Relaxed structures: P4/mmm TaRu(101) on Fm-3m TiN(100)

2 cells of TaRu(101) on 3 of TiN(100), with [010] along [011]; the film is strained by −1.2% and −1.6% in the plane and +1.7% along its normal. The learned potential PET-MAD placed the film on the substrate, for up to three pairs of terminations. DFT then relaxed up to 6 Å on each side of the interface, with the rest of the substrate held and the rest of the film rigid, and the same atoms of each slab alone.

The interface (18 N, 12 Ru, 12 Ta and 18 Ti atoms), relaxed in r2SCAN+rVV10:
60
Lattice="2.9929 0 0 0 8.9787 0 0 0 38.4" pbc="T T F"
N 0.001 0 6.942
N 0.001 2.993 6.942
N 0.001 5.985 6.942
Ti 1.496 1.494 7.125
Ti 1.496 4.487 7.125
Ti 1.496 7.48 7.125
N 1.496 1.495 9.106
Ti 2.991 2.991 9.126
N 1.496 4.488 9.106
Ti 2.991 5.984 9.126
N 1.496 7.481 9.106
Ti 2.991 8.977 9.126
Ti 1.494 1.496 11.206
N 2.992 2.992 11.236
Ti 1.494 4.489 11.206
N 2.992 5.984 11.236
Ti 1.494 7.482 11.206
N 2.992 8.977 11.236
N 1.495 1.486 13.332
Ti 2.991 2.976 13.331
N 1.495 4.489 13.272
Ti 2.991 6.004 13.331
N 1.495 7.494 13.334
Ti 2.991 8.977 13.348
Ti 1.495 4.489 15.338
N 2.991 2.984 15.392
N 2.991 5.996 15.392
N 2.991 0 15.533
Ti 1.495 1.469 15.479
Ti 1.495 7.513 15.479
Ti 2.991 3.084 17.403
N 1.495 4.493 17.421
Ti 2.991 5.899 17.399
Ti 2.991 0.008 17.692
N 1.495 1.562 17.662
N 1.495 7.414 17.678
Ta 1.495 2.071 19.763
Ta 1.495 6.888 19.768
Ru 2.992 4.513 20.052
Ru 2.992 8.946 20.389
Ta 1.496 4.45 22.062
Ru 2.992 2.301 22.155
Ru 2.992 6.681 22.28
Ta 1.495 0.013 22.489
Ta 1.496 2 24.494
Ru 0 4.269 24.463
Ta 1.496 6.391 24.514
Ru 2.993 8.557 24.738
Ru 2.992 1.774 26.845
Ta 1.496 4.019 26.845
Ru 2.992 6.264 26.845
Ta 1.496 8.508 26.845
Ta 1.497 1.705 29.141
Ta 1.497 6.194 29.141
Ru 2.991 3.943 29.157
Ru 2.991 8.432 29.157
Ru 0.002 1.694 31.213
Ru 0.002 6.183 31.213
Ta 1.495 3.943 31.454
Ta 1.495 8.432 31.454

The strained slab of P4/mmm TaRu(101) alone (12 Ru and 12 Ta atoms), relaxed in r2SCAN+rVV10:
24
Lattice="2.9929 0 0 0 8.9787 0 0 0 25.6" pbc="T T F"
Ta 1.5 2.46 7.034
Ta 1.5 6.949 7.034
Ru 0.003 0.225 7.253
Ru 0.003 4.714 7.253
Ru 0.003 2.484 9.252
Ru 0.003 6.974 9.252
Ta 1.499 0.208 9.383
Ta 1.499 4.697 9.383
Ta 1.499 2.007 11.594
Ta 1.499 6.496 11.594
Ru 0.003 4.202 11.806
Ru 0.003 8.691 11.806
Ru 0.003 1.899 13.963
Ta 1.499 4.144 13.963
Ru 0.003 6.388 13.963
Ta 1.499 8.633 13.963
Ta 1.5 1.829 16.259
Ru 0.001 4.067 16.275
Ta 1.5 6.319 16.259
Ru 0.001 8.557 16.275
Ru 0.005 1.819 18.331
Ru 0.005 6.308 18.331
Ta 1.498 4.068 18.572
Ta 1.498 8.557 18.572
